Relaxed surfaces of Fe4CoGe2 (R-3m)

Miller indices refer to the conventional cell with roughly a = 4.0 Å, c = 18.0 Å. A slab's termination, or an adsorbate's site, needn't be the most stable one. Unless it was free, the lattice is the bulk crystal's, which may come from another functional.

A (0001) slab (4 Co, 16 Fe and 8 Ge atoms, net moment 46 μB), relaxed in r2SCAN:
28
Lattice="4.0518 0 0 0 7.0179 0 0 0 26.0881" pbc="T T F"
Co 0 7.009 7.417
Ge 2.026 5.755 7.964
Ge 0 2.36 8.088
Fe 2.026 1.101 8.836
Fe 0 4.718 8.816
Fe 2.026 3.5 9.415
Fe 0 0.01 9.688
Fe 0 2.335 10.596
Fe 2.026 5.847 10.586
Fe 0 4.677 11.231
Fe 2.026 1.173 11.315
Ge 2.026 3.529 11.986
Ge 0 6.991 12.134
Co 0 2.39 13.04
Co 2.026 5.797 13.048
Ge 2.026 1.197 13.954
Ge 0 4.658 14.102
Fe 0 7.015 14.773
Fe 2.026 3.511 14.857
Fe 0 2.341 15.502
Fe 2.026 5.852 15.492
Fe 2.026 1.159 16.4
Fe 0 4.688 16.673
Fe 0 0.069 17.252
Fe 2.026 3.47 17.272
Ge 2.026 5.827 18
Ge 0 2.433 18.124
Co 2.026 1.179 18.671

A (0001) slab (2 Co, 8 Fe and 4 Ge atoms, net moment 22.9 μB), relaxed in r2SCAN with the first 6 atoms held:
14
Lattice="4.0518 0 0 -2.0259 3.509 0 0 0 25.0735" pbc="T T F"
Fe 0 2.339 10.254
Ge 2.026 1.17 11.015
Co 0 0 12.029
Ge 0 2.339 13.044
Fe 2.026 1.17 13.805
Fe 0 0 14.472
Ge 0 0 7.115
Fe 0 2.339 7.842
Fe 2.026 1.17 8.471
Fe 0 0 9.597
Fe 0 2.339 15.476
Fe 2.026 1.17 16.325
Ge 0 0 17.122
Co 0 2.339 17.757

A (10-17) slab (5 Co, 20 Fe and 10 Ge atoms, net moment 59.7 μB), relaxed in r2SCAN:
35
Lattice="4.0518 0 0 -2.0259 10.1354 0 0 0 22.6734" pbc="T T F"
Ge 0 7.641 6.895
Fe 0 1.738 7.084
Fe 2.026 3.099 7.229
Ge 0 4.55 7.159
Co 2.026 6.188 7.228
Fe 2.026 0.206 7.317
Fe 2.026 8.821 7.496
Fe 2.026 4.653 9.132
Ge 0 0.386 9.21
Fe 2.026 1.735 9.183
Fe 0 6.011 9.215
Co 0 8.9 9.243
Fe 0 3.089 9.279
Ge 2.026 7.368 9.512
Ge 2.026 3.156 11.178
Fe 0 4.552 11.21
Fe 0 7.517 11.244
Co 0 1.632 11.337
Fe 2.026 5.881 11.43
Ge 2.026 0.107 11.496
Fe 2.026 8.847 11.463
Ge 0 6.03 13.161
Fe 0 0.174 13.394
Co 2.026 4.498 13.431
Fe 2.026 1.528 13.491
Ge 0 2.877 13.463
Fe 2.026 7.387 13.458
Fe 0 8.745 13.541
Fe 0 4.577 15.178
Fe 2.026 0.164 15.444
Fe 2.026 3.057 15.357
Co 0 7.21 15.446
Ge 2.026 8.848 15.514
Fe 0 1.525 15.589
Ge 2.026 5.758 15.778

A (11-20) slab (6 Co, 24 Fe and 12 Ge atoms, net moment 70.6 μB), relaxed in r2SCAN:
42
Lattice="6.4157 0 0 -2.5589 6.5348 0 0 0 24.2695" pbc="T T F"
Ge 4.668 1.567 6.772
Ge -0.811 4.967 6.772
Fe 0.624 2.909 7.003
Fe 3.233 3.626 7.003
Fe 2.25 0.943 7.122
Fe 1.606 5.592 7.122
Co 0 0 7.333
Co -1.279 3.267 8.943
Fe 4.335 0.449 9.071
Ge 0.509 1.471 9.123
Fe 2.848 2.38 9.052
Fe 1.009 4.154 9.052
Ge 3.348 5.064 9.123
Fe -0.478 6.086 9.071
Fe 2.276 0.896 11.125
Ge 4.608 1.787 11.118
Fe 0.781 2.831 11.114
Fe 3.076 3.704 11.114
Ge -0.751 4.748 11.118
Fe 1.581 5.639 11.125
Co 0 0 11.18
Fe 2.861 2.372 13.144
Co -1.279 3.267 13.089
Fe 0.996 4.163 13.144
Fe 4.356 0.437 13.156
Ge 0.528 1.481 13.151
Ge 3.328 5.054 13.151
Fe -0.499 6.098 13.156
Ge 4.628 1.797 15.146
Ge -0.771 4.738 15.146
Fe 2.288 0.887 15.217
Fe 0.801 2.818 15.199
Fe 3.056 3.717 15.199
Fe 1.568 5.648 15.217
Co 0 0 15.327
Co -1.279 3.267 16.936
Fe 2.886 2.324 17.147
Fe 0.971 4.211 17.147
Fe 4.513 0.358 17.266
Fe -0.656 6.177 17.266
Ge 0.468 1.7 17.498
Ge 3.389 4.835 17.498

A (1 0 -1 10) slab (7 Co, 28 Fe and 14 Ge atoms, net moment 82.6 μB), relaxed in r2SCAN with the first 18 atoms held:
49
Lattice="4.0518 0 0 0 13.1339 0 0 0 24.941" pbc="T T F"
Ge 2.026 4.747 10.634
Fe 2.026 2.014 10.841
Fe 0 3.359 10.779
Fe 0 0.477 11.279
Fe 2.026 12.266 11.341
Ge 0 10.878 11.487
Co 2.026 9.375 11.858
Ge 0 7.872 12.23
Fe 0 5.139 12.437
Fe 2.026 6.484 12.375
Fe 0 2.257 12.937
Fe 2.026 3.602 12.875
Ge 2.026 0.869 13.083
Co 0 12.5 13.454
Ge 2.026 10.997 13.826
Fe 2.026 8.264 14.033
Fe 0 9.609 13.971
Fe 0 6.727 14.471
Ge 2.026 11.535 7.282
Co 0 12.935 7.283
Fe 2.026 8.826 7.666
Fe 0 10.174 7.657
Ge 0 4.607 8.09
Fe 0 7.355 8.114
Fe 2.026 5.893 8.436
Co 2.026 3.213 8.677
Ge 0 1.683 8.922
Fe 2.026 0.246 9.067
Fe 0 11.994 9.347
Fe 2.026 10.495 9.656
Fe 0 9.126 9.779
Ge 2.026 7.799 9.95
Co 0 6.206 10.227
Ge 0 4.025 14.591
Fe 2.026 5.387 14.593
Co 2.026 2.554 15.074
Ge 0 0.966 15.333
Fe 2.026 12.762 15.526
Fe 0 11.41 15.616
Fe 2.026 9.852 16.128
Fe 0 8.504 16.162
Ge 2.026 7.139 16.362
Co 0 5.571 16.626
Fe 0 2.898 16.813
Fe 2.026 1.432 17.177
Ge 2.026 4.184 17.179
Fe 0 13.125 17.633
Fe 2.026 11.792 17.675
Ge 0 10.373 17.845
